Relaxed crystal structures

SmSF (P4/nmm), relaxed in r2SCAN+rVV10:
{"group": "P4/nmm", "origin": 2, "cell": {"a": 3.869, "c": 6.857}, "sites": [["Sm", "2c", 0.25, 0.25, 0.2273], ["S", "2c", 0.25, 0.25, 0.6474], ["F", "2a", 0.75, 0.25, 0]]}

CsSO3F (P21/c), relaxed in r2SCAN+rVV10:
{"group": "P2_1/c", "cell": {"a": 7.871, "b": 7.762, "c": 8.021, "beta": 119.01}, "sites": [["Cs", "4e", 0.2365, 0.1066, 0.2456], ["S", "4e", 0.24, 0.5882, 0.2352], ["O", "4e", 0.0963, 0.7084, 0.108], ["O", "4e", 0.184, 0.0122, 0.8519], ["O", "4e", 0.3442, 0.4937, 0.1584], ["F", "4e", 0.407, 0.7142, 0.3891]]}

NaZn(SO4)F (C2/c), relaxed in r2SCAN+rVV10:
{"group": "C2/c", "cell": {"a": 6.575, "b": 8.588, "c": 7.026, "beta": 114.08}, "sites": [["Na", "4e", 0, 0.3369, 0.25], ["Zn", "4a", 0, 0, 0], ["S", "4e", 0, 0.6801, 0.25], ["O", "8f", 0.1101, 0.2214, 0.6463], ["O", "8f", 0.1647, 0.4218, 0.9085], ["F", "4e", 0, 0.0874, 0.25]]}
